Relaxed structures from a DFT study of interstitial H at the metastable form of the coincidence interface of Si-terminated NiSi2(111) with N-terminated TiN(111)

They can include metastable forms and reference structures, such as a clean host or a free molecule. Learned potentials proposed many of the starting structures, and made any amorphous part.

A periodic cell (HN48Ni36Si72Ti36), relaxed in r2SCAN with the first 45 atoms held:
193
Lattice="9.52 3.2978 0 -7.616 6.5957 0 -0.0978 -0.2688 24.8727" pbc="T T T"
Ti 0.23 1.734 19.207
Ti 2.212 3.739 19.192
Ti -0.53 4.455 19.18
Ti 3.134 1.023 19.334
Ti -2.58 2.3 19.33
Ti -3.425 4.989 19.309
Ti -6.394 5.539 19.324
Ti 4.136 5.991 19.331
Ti 1.374 6.605 19.339
Ti 7.956 2.834 19.395
Ti 5.018 3.283 19.395
Ti -1.523 7.114 19.366
N 4.733 1.567 20.428
N 1.815 2.122 20.371
N -0.968 2.896 20.363
N 6.617 3.94 20.432
N 1.079 4.915 20.362
N 0.097 7.712 20.428
N 0.018 0.171 20.532
N 3.673 4.339 20.528
N -1.768 5.422 20.497
N -3.869 3.402 20.581
N -4.79 5.954 20.581
N 2.978 7.175 20.591
Si -5.063 4.414 21.464
Si 0.92 1.249 21.676
Si -1.271 4.122 21.666
Si 2.285 4.577 21.665
Si 6.45 4.294 22.107
Si 0.495 7.688 22.103
Si -3.096 7.839 22.106
Ni -3.22 3.271 22.644
Ni -4.995 6.576 22.648
Ni 2.54 6.683 22.647
Ni 0.652 3.313 22.863
Ni 8.339 3.252 22.881
Ni 4.474 3.402 22.885
Ni -1.339 6.583 22.905
Si -1.232 2.18 23.397
Si 2.574 2.246 23.407
Si 0.606 5.511 23.41
Si 6.363 2.216 23.459
Si -3.17 5.428 23.485
Si 4.391 5.565 23.486
Si 2.633 8.836 23.491
Si -3.103 3.571 0.077
Si -4.939 6.854 0.08
Si 2.652 6.922 0.08
Si 0.747 3.588 0.201
Si 4.521 3.633 0.218
Si 8.416 3.587 0.215
Si -1.189 6.836 0.232
Ni 2.661 2.436 0.929
Ni -1.2 2.5 0.921
Ni 6.455 2.491 0.925
Ni 0.774 5.818 0.936
Ni -3.092 5.737 0.987
Ni 4.523 5.827 0.985
Ni 2.695 9.081 0.991
Si 0.731 1.398 1.686
Si -1.147 4.687 1.687
Si 2.639 4.664 1.682
Si 6.436 4.699 1.695
Si -3.06 7.957 1.704
Si 0.759 8 1.71
Si -4.971 4.683 1.781
Si -1.18 2.493 3.249
Si 2.648 2.462 3.254
Si 6.451 2.493 3.265
Si -3.089 5.766 3.292
Si 0.747 5.803 3.26
Si 4.535 5.802 3.289
Si 2.662 9.077 3.297
Ni 0.72 1.397 4.009
Ni -1.153 4.695 4.009
Ni 2.631 4.655 4
Ni 6.446 4.695 4.023
Ni -3.06 7.966 4.039
Ni 0.738 8.002 4.05
Ni -4.976 4.681 4.132
Si -3.049 3.587 4.834
Si 0.728 3.578 4.818
Si 4.548 3.582 4.789
Si 8.347 3.604 4.829
Si -4.993 6.901 4.829
Si -1.155 6.882 4.825
Si 2.626 6.853 4.821
Si 0.712 1.393 6.377
Si 2.624 4.648 6.352
Si -4.99 4.678 6.446
Si -1.16 4.692 6.364
Si 6.449 4.695 6.372
Si -3.066 7.982 6.381
Si 0.736 7.989 6.399
Ni -3.037 3.592 7.14
Ni 0.708 3.577 7.118
Ni 4.554 3.583 7.071
Ni 8.334 3.613 7.138
Ni 2.615 6.81 7.107
Ni -5.002 6.916 7.127
Ni -1.149 6.876 7.136
Si 6.441 2.494 7.931
Si -3.08 5.819 7.886
Si 4.554 5.757 7.903
Si 2.613 9.034 7.904
Si 2.649 2.555 7.959
Si 0.705 5.736 8.007
Si -1.148 2.471 8.072
Si 0.656 3.574 9.55
Si 4.603 3.617 9.534
Si -3.007 3.695 9.512
Si 2.544 6.665 9.512
Si -5.041 7.093 9.524
Si 8.289 3.591 9.607
Si -1.227 6.895 9.557
Ni -3.201 5.964 10.123
Ni 2.477 8.84 10.14
Ni 0.666 1.361 10.215
Ni 6.445 2.449 10.162
Ni 2.694 2.74 10.226
Ni 4.653 5.781 10.16
Ni 0.553 5.719 10.28
Ni -1.344 2.585 10.413
Si -4.996 4.691 10.474
Si 4.562 1.581 11.213
Si 6.484 4.428 11.32
Si -1.479 4.963 11.305
Si 0.469 7.832 11.265
Si 2.239 3.847 12.183
Si 0.245 1.703 12.271
Si -6.425 5.515 12.267
Si 4.215 6.101 12.279
H -4.233 6.165 12.351
N 4.698 1.623 12.996
N -1.835 5.388 13.005
N 0.131 7.738 13.02
N 0.129 0.091 13.128
N 1.794 2.302 13.106
N 6.625 3.949 13.054
N 3.693 4.529 13.05
N 1.085 4.867 13.126
N -4.912 6.041 13.123
N 2.984 7.21 13.093
N -0.869 2.656 13.231
N -3.926 3.267 13.241
Ti 6.348 2.182 14.136
Ti -0.263 6.046 14.109
Ti -2.241 3.803 14.179
Ti -3.091 6.606 14.241
Ti -1.371 1.065 14.338
Ti 3.55 2.708 14.316
Ti 0.602 3.356 14.42
Ti 5.398 4.887 14.37
Ti 2.499 5.555 14.429
Ti 1.54 8.269 14.385
Ti 1.638 0.645 14.474
Ti -5.028 4.42 14.49
N 5.088 3.263 15.547
N -0.649 4.436 15.515
N -3.435 4.953 15.543
N -1.552 7.146 15.451
N 3.246 1.096 15.561
N 0.306 1.661 15.6
N -2.557 2.194 15.557
N 7.907 2.751 15.556
N 2.253 3.858 15.574
N -6.344 5.535 15.605
N 4.122 6.05 15.623
N 1.252 6.638 15.559
Ti -1.902 5.498 16.738
Ti 0.022 0.005 16.828
Ti 4.768 1.644 16.793
Ti 1.943 2.213 16.808
Ti -0.958 2.74 16.788
Ti -3.809 3.293 16.82
Ti 6.647 3.834 16.833
Ti 3.822 4.426 16.827
Ti 0.962 4.996 16.785
Ti -4.719 6.055 16.817
Ti 2.872 7.199 16.849
Ti 0.01 7.711 16.789
N 1.585 0.552 18.035
N 0.639 3.316 17.961
N -2.215 3.885 18.015
N 2.566 5.509 18.034
N -0.284 6.101 18.034
N -1.323 1.115 18.051
N 6.352 2.201 18.113
N 3.535 2.708 18.05
N -5.062 4.417 18.077
N 5.394 4.935 18.083
N -3.13 6.603 18.061
N 1.572 8.276 18.082

A periodic cell (HN48Ni36Si72Ti36), relaxed in r2SCAN with the first 45 atoms held:
193
Lattice="9.52 3.2978 0 -7.616 6.5957 0 -0.0978 -0.2688 24.8727" pbc="T T T"
Ti 0.23 1.734 19.207
Ti 2.212 3.739 19.192
Ti -0.53 4.455 19.18
Ti 3.134 1.023 19.334
Ti -2.58 2.3 19.33
Ti -3.425 4.989 19.309
Ti -6.394 5.539 19.324
Ti 4.136 5.991 19.331
Ti 1.374 6.605 19.339
Ti 7.956 2.834 19.395
Ti 5.018 3.283 19.395
Ti -1.523 7.114 19.366
N 4.733 1.567 20.428
N 1.815 2.122 20.371
N -0.968 2.896 20.363
N 6.617 3.94 20.432
N 1.079 4.915 20.362
N 0.097 7.712 20.428
N 0.018 0.171 20.532
N 3.673 4.339 20.528
N -1.768 5.422 20.497
N -3.869 3.402 20.581
N -4.79 5.954 20.581
N 2.978 7.175 20.591
Si -5.063 4.414 21.464
Si 0.92 1.249 21.676
Si -1.271 4.122 21.666
Si 2.285 4.577 21.665
Si 6.45 4.294 22.107
Si 0.495 7.688 22.103
Si -3.096 7.839 22.106
Ni -3.22 3.271 22.644
Ni -4.995 6.576 22.648
Ni 2.54 6.683 22.647
Ni 0.652 3.313 22.863
Ni 8.339 3.252 22.881
Ni 4.474 3.402 22.885
Ni -1.339 6.583 22.905
Si -1.232 2.18 23.397
Si 2.574 2.246 23.407
Si 0.606 5.511 23.41
Si 6.363 2.216 23.459
Si -3.17 5.428 23.485
Si 4.391 5.565 23.486
Si 2.633 8.836 23.491
Si -3.102 3.575 0.076
Si -4.937 6.86 0.078
Si 2.654 6.927 0.079
Si 0.748 3.595 0.2
Si 4.522 3.639 0.217
Si 8.418 3.592 0.214
Si -1.187 6.842 0.231
Ni 2.66 2.444 0.927
Ni -1.197 2.505 0.918
Ni 6.456 2.497 0.924
Ni 0.776 5.825 0.936
Ni -3.089 5.743 0.984
Ni 4.525 5.833 0.984
Ni 2.699 9.088 0.988
Si 0.732 1.404 1.684
Si -1.145 4.693 1.683
Si 2.641 4.671 1.681
Si 6.439 4.706 1.692
Si -3.061 7.964 1.697
Si 0.763 8.008 1.706
Si -4.968 4.69 1.778
Si -1.176 2.504 3.245
Si 2.647 2.477 3.25
Si 6.454 2.504 3.261
Si -3.084 5.778 3.287
Si 0.75 5.815 3.259
Si 4.539 5.813 3.288
Si 2.668 9.088 3.292
Ni 0.723 1.408 4.007
Ni -1.149 4.705 4.004
Ni 2.633 4.669 4.001
Ni 6.451 4.706 4.019
Ni -3.063 7.981 4.027
Ni 0.745 8.016 4.044
Ni -4.969 4.694 4.126
Si -3.044 3.598 4.83
Si 0.731 3.59 4.814
Si 4.553 3.596 4.783
Si 8.35 3.617 4.83
Si -4.991 6.913 4.824
Si -1.154 6.898 4.802
Si 2.632 6.869 4.817
Si 0.715 1.408 6.376
Si -4.981 4.694 6.439
Si -1.153 4.708 6.356
Si 2.631 4.668 6.353
Si 6.458 4.712 6.369
Si -3.071 8.005 6.367
Si 0.744 8.008 6.391
Ni -3.027 3.606 7.135
Ni 0.716 3.594 7.113
Ni 4.562 3.604 7.062
Ni 8.34 3.627 7.143
Ni 2.627 6.834 7.104
Ni -5 6.929 7.122
Ni -1.153 6.902 7.098
Si 6.443 2.514 7.925
Si 2.658 2.567 7.947
Si -3.074 5.837 7.865
Si 4.561 5.777 7.905
Si 2.617 9.047 7.916
Si 0.71 5.767 7.965
Si -1.135 2.489 8.079
Si 4.607 3.645 9.52
Si -3.007 3.713 9.501
Si 2.541 6.707 9.518
Si -1.249 6.943 9.504
Si -5.056 7.089 9.521
Si 0.675 3.611 9.557
Si 8.3 3.605 9.613
Ni -3.193 5.984 10.092
Ni 0.664 1.401 10.211
Ni 6.441 2.477 10.16
Ni 2.716 2.734 10.206
Ni 0.515 5.774 10.213
Ni 4.65 5.811 10.162
Ni 2.499 8.874 10.163
Ni -1.348 2.609 10.417
Si -4.969 4.726 10.512
Si 4.556 1.563 11.207
Si 6.493 4.441 11.327
Si -1.499 4.997 11.277
Si 0.463 7.847 11.259
Si 2.355 3.736 12.169
Si 0.26 1.695 12.274
H 0.701 5.391 12.269
Si -6.313 5.546 12.307
Si 4.227 6.094 12.284
N 4.703 1.637 12.986
N 1.145 4.834 13.031
N -1.806 5.386 12.998
N 0.127 7.718 13.019
N 0.144 0.083 13.119
N 1.808 2.281 13.133
N 6.641 3.946 13.057
N 3.727 4.511 13.071
N 2.995 7.206 13.086
N -0.857 2.655 13.224
N -4.885 6.035 13.223
N -3.92 3.256 13.251
Ti 6.347 2.175 14.134
Ti -3.178 6.57 14.101
Ti -2.239 3.802 14.173
Ti -0.329 6.089 14.237
Ti -1.351 1.065 14.347
Ti 3.554 2.705 14.348
Ti 0.595 3.341 14.426
Ti 5.418 4.874 14.365
Ti 2.53 5.567 14.44
Ti 1.534 8.262 14.362
Ti 1.651 0.614 14.478
Ti -5.03 4.429 14.491
N -1.573 7.146 15.449
N -0.653 4.432 15.521
N -3.437 4.955 15.535
N 3.249 1.087 15.56
N 0.304 1.664 15.6
N -2.553 2.193 15.559
N 7.909 2.746 15.554
N 5.093 3.261 15.553
N 2.248 3.86 15.564
N -6.355 5.525 15.626
N 4.124 6.046 15.631
N 1.255 6.637 15.564
Ti -1.907 5.498 16.732
Ti 0.014 0.013 16.835
Ti 4.785 1.626 16.784
Ti 1.933 2.219 16.809
Ti -0.963 2.753 16.785
Ti -3.821 3.282 16.825
Ti 6.643 3.833 16.834
Ti 3.815 4.417 16.825
Ti 0.963 4.989 16.785
Ti -4.714 6.056 16.823
Ti 0.036 7.718 16.803
Ti 2.857 7.191 16.853
N 1.585 0.554 18.036
N 3.537 2.699 18.046
N 0.636 3.317 17.964
N -2.223 3.887 18.014
N 2.565 5.505 18.036
N -0.284 6.101 18.03
N -1.325 1.12 18.05
N 6.356 2.2 18.114
N -5.066 4.414 18.077
N 5.391 4.93 18.086
N -3.129 6.6 18.066
N 1.575 8.281 18.089

A periodic cell (HN48Ni36Si72Ti36), relaxed in r2SCAN with the first 45 atoms held:
193
Lattice="9.52 3.2978 0 -7.616 6.5957 0 -0.0978 -0.2688 24.8727" pbc="T T T"
Ti 0.23 1.734 19.207
Ti 2.212 3.739 19.192
Ti -0.53 4.455 19.18
Ti 3.134 1.023 19.334
Ti -2.58 2.3 19.33
Ti -3.425 4.989 19.309
Ti -6.394 5.539 19.324
Ti 4.136 5.991 19.331
Ti 1.374 6.605 19.339
Ti 7.956 2.834 19.395
Ti 5.018 3.283 19.395
Ti -1.523 7.114 19.366
N 4.733 1.567 20.428
N 1.815 2.122 20.371
N -0.968 2.896 20.363
N 6.617 3.94 20.432
N 1.079 4.915 20.362
N 0.097 7.712 20.428
N 0.018 0.171 20.532
N 3.673 4.339 20.528
N -1.768 5.422 20.497
N -3.869 3.402 20.581
N -4.79 5.954 20.581
N 2.978 7.175 20.591
Si -5.063 4.414 21.464
Si 0.92 1.249 21.676
Si -1.271 4.122 21.666
Si 2.285 4.577 21.665
Si 6.45 4.294 22.107
Si 0.495 7.688 22.103
Si -3.096 7.839 22.106
Ni -3.22 3.271 22.644
Ni -4.995 6.576 22.648
Ni 2.54 6.683 22.647
Ni 0.652 3.313 22.863
Ni 8.339 3.252 22.881
Ni 4.474 3.402 22.885
Ni -1.339 6.583 22.905
Si -1.232 2.18 23.397
Si 2.574 2.246 23.407
Si 0.606 5.511 23.41
Si 6.363 2.216 23.459
Si -3.17 5.428 23.485
Si 4.391 5.565 23.486
Si 2.633 8.836 23.491
Si -3.104 3.571 0.077
Si -4.939 6.855 0.08
Si 2.652 6.923 0.08
Si 0.746 3.589 0.201
Si 4.52 3.635 0.218
Si 8.415 3.588 0.215
Si -1.189 6.837 0.232
Ni 2.66 2.438 0.93
Ni -1.2 2.501 0.921
Ni 6.454 2.491 0.925
Ni 0.774 5.82 0.937
Ni -3.092 5.738 0.986
Ni 4.522 5.828 0.986
Ni 2.695 9.083 0.99
Si 0.73 1.399 1.688
Si -1.147 4.688 1.685
Si 2.639 4.665 1.684
Si 6.435 4.7 1.694
Si -3.061 7.958 1.704
Si 0.759 8.002 1.709
Si -4.972 4.685 1.78
Si -1.18 2.494 3.248
Si 2.647 2.465 3.256
Si 6.449 2.494 3.265
Si -3.089 5.769 3.291
Si 0.746 5.806 3.261
Si 4.533 5.804 3.29
Si 2.661 9.08 3.295
Ni 0.72 1.4 4.011
Ni -1.154 4.697 4.007
Ni 2.628 4.658 4.004
Ni 6.444 4.695 4.022
Ni -3.062 7.968 4.041
Ni 0.739 8.006 4.048
Ni -4.976 4.685 4.129
Si -3.05 3.589 4.829
Si 0.725 3.581 4.821
Si 4.547 3.585 4.79
Si 8.346 3.607 4.831
Si -4.995 6.904 4.832
Si -1.154 6.884 4.821
Si 2.625 6.857 4.82
Si 0.713 1.397 6.381
Si -4.99 4.685 6.443
Si -1.16 4.695 6.36
Si 2.621 4.654 6.357
Si 6.448 4.697 6.371
Si -3.066 7.987 6.383
Si 0.737 7.995 6.397
Ni -3.038 3.595 7.131
Ni 0.704 3.582 7.122
Ni 4.551 3.589 7.071
Ni 8.333 3.616 7.142
Ni 2.617 6.82 7.106
Ni -5.001 6.919 7.133
Ni -1.145 6.878 7.129
Si 6.437 2.497 7.926
Si -3.078 5.823 7.876
Si 4.554 5.764 7.901
Si 2.612 9.038 7.913
Si 2.647 2.558 7.962
Si 0.712 5.744 8.005
Si -1.152 2.475 8.077
Si 4.6 3.626 9.539
Si -3.011 3.703 9.495
Si 2.55 6.7 9.51
Si -1.213 6.898 9.549
Si -5.037 7.096 9.544
Si 0.648 3.585 9.558
Si 8.295 3.589 9.609
Ni -3.179 5.967 10.105
Ni 0.662 1.38 10.219
Ni 6.441 2.445 10.154
Ni 2.689 2.746 10.226
Ni 4.642 5.801 10.155
Ni 2.494 8.864 10.158
Ni 0.574 5.733 10.275
Ni -1.361 2.591 10.423
Si -4.977 4.724 10.494
Si 4.541 1.564 11.207
Si 6.49 4.391 11.31
Si -1.443 4.974 11.294
Si 0.479 7.845 11.258
Si 2.221 3.836 12.185
Si 0.236 1.705 12.278
Si -6.317 5.56 12.298
Si 4.105 6.075 12.25
H -3.277 3.456 12.407
N 4.699 1.635 12.982
N -1.84 5.363 13.001
N 0.125 7.737 13.008
N 0.137 0.089 13.119
N 1.789 2.299 13.108
N 6.625 3.957 13.053
N 3.678 4.521 13.053
N 1.082 4.867 13.134
N 2.98 7.223 13.089
N -0.872 2.659 13.249
N -3.945 3.257 13.159
N -4.886 6.039 13.215
Ti 6.335 2.176 14.148
Ti -0.267 6.054 14.107
Ti -3.162 6.565 14.099
Ti -1.36 1.068 14.347
Ti 3.535 2.706 14.319
Ti -2.153 3.826 14.318
Ti 0.61 3.356 14.421
Ti 5.404 4.861 14.367
Ti 2.503 5.554 14.445
Ti 1.529 8.269 14.361
Ti 1.644 0.619 14.479
Ti -5.038 4.459 14.492
N -1.566 7.139 15.428
N 5.089 3.256 15.541
N -0.642 4.443 15.532
N -3.442 4.965 15.547
N 3.248 1.092 15.551
N 0.303 1.658 15.608
N -2.562 2.187 15.566
N 7.906 2.746 15.553
N 2.256 3.855 15.579
N -6.352 5.528 15.621
N 4.135 6.05 15.603
N 1.248 6.641 15.555
Ti -1.912 5.516 16.735
Ti 0.015 -0.002 16.835
Ti 4.771 1.645 16.776
Ti 1.935 2.215 16.815
Ti -0.96 2.736 16.8
Ti -3.823 3.286 16.826
Ti 6.649 3.836 16.828
Ti 3.831 4.423 16.82
Ti 0.943 4.987 16.776
Ti -4.71 6.059 16.819
Ti 2.873 7.186 16.847
Ti 0.03 7.714 16.798
N 1.585 0.551 18.035
N 3.535 2.704 18.047
N 0.637 3.316 17.967
N -2.219 3.89 18.012
N 2.562 5.503 18.03
N -0.285 6.103 18.034
N -1.323 1.112 18.055
N 6.355 2.201 18.108
N -5.063 4.414 18.077
N 5.393 4.933 18.085
N -3.129 6.608 18.065
N 1.575 8.273 18.086

A periodic cell (HN48Ni36Si72Ti36), relaxed in r2SCAN with the first 45 atoms held:
193
Lattice="9.52 3.2978 0 -7.616 6.5957 0 -0.0978 -0.2688 24.8727" pbc="T T T"
Ti 0.23 1.734 19.207
Ti 2.212 3.739 19.192
Ti -0.53 4.455 19.18
Ti 3.134 1.023 19.334
Ti -2.58 2.3 19.33
Ti -3.425 4.989 19.309
Ti -6.394 5.539 19.324
Ti 4.136 5.991 19.331
Ti 1.374 6.605 19.339
Ti 7.956 2.834 19.395
Ti 5.018 3.283 19.395
Ti -1.523 7.114 19.366
N 4.733 1.567 20.428
N 1.815 2.122 20.371
N -0.968 2.896 20.363
N 6.617 3.94 20.432
N 1.079 4.915 20.362
N 0.097 7.712 20.428
N 0.018 0.171 20.532
N 3.673 4.339 20.528
N -1.768 5.422 20.497
N -3.869 3.402 20.581
N -4.79 5.954 20.581
N 2.978 7.175 20.591
Si -5.063 4.414 21.464
Si 0.92 1.249 21.676
Si -1.271 4.122 21.666
Si 2.285 4.577 21.665
Si 6.45 4.294 22.107
Si 0.495 7.688 22.103
Si -3.096 7.839 22.106
Ni -3.22 3.271 22.644
Ni -4.995 6.576 22.648
Ni 2.54 6.683 22.647
Ni 0.652 3.313 22.863
Ni 8.339 3.252 22.881
Ni 4.474 3.402 22.885
Ni -1.339 6.583 22.905
Si -1.232 2.18 23.397
Si 2.574 2.246 23.407
Si 0.606 5.511 23.41
Si 6.363 2.216 23.459
Si -3.17 5.428 23.485
Si 4.391 5.565 23.486
Si 2.633 8.836 23.491
Si -3.098 3.577 0.076
Si -4.934 6.861 0.078
Si 2.657 6.931 0.08
Si 0.751 3.597 0.2
Si 4.525 3.642 0.217
Si 8.421 3.596 0.214
Si -1.18 6.845 0.231
Ni 2.663 2.445 0.925
Ni -1.194 2.507 0.921
Ni 6.459 2.5 0.922
Ni 0.782 5.827 0.938
Ni -3.083 5.747 0.982
Ni 4.529 5.836 0.984
Ni 2.702 9.093 0.988
Si 0.737 1.408 1.689
Si -1.14 4.695 1.684
Si 2.647 4.671 1.682
Si 6.441 4.708 1.692
Si -3.057 7.968 1.697
Si 0.766 8.012 1.703
Si -4.963 4.696 1.773
Si -1.17 2.507 3.248
Si 2.654 2.479 3.249
Si 6.458 2.51 3.26
Si -3.075 5.785 3.285
Si 0.758 5.818 3.26
Si 4.545 5.819 3.286
Si 2.673 9.096 3.292
Ni 0.731 1.415 4.017
Ni -1.141 4.71 4.006
Ni 2.644 4.668 4.002
Ni 6.453 4.711 4.02
Ni -3.057 7.988 4.028
Ni 0.748 8.022 4.038
Ni -4.96 4.704 4.117
Si -3.04 3.605 4.826
Si 0.739 3.598 4.825
Si 4.56 3.598 4.794
Si 8.355 3.623 4.827
Si -4.981 6.92 4.83
Si -1.149 6.904 4.802
Si 2.64 6.875 4.8
Si 0.726 1.42 6.387
Si -4.968 4.708 6.429
Si -1.145 4.715 6.357
Si 2.643 4.669 6.353
Si 6.463 4.716 6.368
Si -3.063 8.012 6.369
Si 0.753 8.018 6.383
Ni -3.021 3.616 7.131
Ni 0.723 3.609 7.134
Ni 4.572 3.603 7.083
Ni 8.347 3.637 7.137
Ni 2.645 6.845 7.073
Ni -4.985 6.939 7.134
Ni -1.146 6.911 7.095
Si 6.457 2.513 7.937
Si -3.061 5.842 7.869
Si 4.575 5.782 7.898
Si 2.626 9.057 7.909
Si 2.664 2.577 7.97
Si 0.716 5.786 7.962
Si -1.133 2.502 8.073
Si 2.599 6.717 9.435
Si -3.003 3.714 9.5
Si -1.234 6.929 9.504
Si -5.039 7.1 9.541
Si 0.668 3.61 9.588
Si 4.609 3.637 9.556
Si 8.299 3.626 9.592
Ni -3.184 5.979 10.096
Ni 0.673 1.384 10.22
Ni 6.463 2.458 10.175
Ni 2.699 2.751 10.235
Ni 0.571 5.789 10.216
Ni 4.666 5.808 10.159
Ni 2.482 8.861 10.16
Ni -1.337 2.609 10.411
Si -4.966 4.724 10.522
Si 4.557 1.565 11.21
Si 6.501 4.434 11.333
Si -1.463 4.961 11.261
Si 0.505 7.893 11.305
H 1.19 6.334 11.491
Si 2.238 3.836 12.203
Si 0.255 1.7 12.28
Si -6.32 5.549 12.304
Si 4.219 6.103 12.283
N 4.705 1.638 12.987
N -1.806 5.375 12.968
N 0.117 7.75 13.046
N 0.141 0.087 13.123
N 1.797 2.294 13.121
N 6.631 3.947 13.065
N 3.694 4.529 13.056
N 2.992 7.215 13.092
N -0.864 2.648 13.236
N 1.092 4.848 13.168
N -4.89 6.04 13.224
N -3.925 3.256 13.251
Ti -0.279 6.041 14.129
Ti -3.172 6.566 14.101
Ti 6.336 2.171 14.151
Ti -2.239 3.794 14.17
Ti -1.36 1.065 14.348
Ti 3.542 2.708 14.329
Ti 0.602 3.348 14.437
Ti 5.402 4.882 14.372
Ti 2.506 5.552 14.441
Ti 1.543 8.269 14.382
Ti 1.646 0.616 14.481
Ti -5.027 4.434 14.49
N -1.567 7.138 15.431
N 5.086 3.259 15.549
N -0.654 4.434 15.515
N -3.434 4.955 15.53
N 3.249 1.088 15.555
N 0.303 1.654 15.611
N -2.557 2.192 15.56
N 7.906 2.744 15.559
N 2.254 3.853 15.585
N -6.354 5.525 15.63
N 4.121 6.045 15.632
N 1.25 6.636 15.561
Ti -1.907 5.506 16.721
Ti 0.011 0.008 16.842
Ti 4.775 1.634 16.783
Ti 1.934 2.208 16.818
Ti -0.964 2.746 16.792
Ti -3.816 3.287 16.825
Ti 6.644 3.831 16.832
Ti 3.825 4.413 16.834
Ti 0.96 4.992 16.787
Ti -4.716 6.054 16.819
Ti 0.027 7.713 16.799
Ti 2.865 7.187 16.859
N 1.584 0.55 18.039
N 3.535 2.699 18.049
N 0.635 3.315 17.965
N -2.219 3.89 18.012
N 2.566 5.504 18.037
N -0.286 6.1 18.031
N -1.326 1.117 18.053
N 6.353 2.199 18.112
N -5.062 4.414 18.079
N 5.393 4.932 18.087
N -3.129 6.6 18.062
N 1.574 8.275 18.088
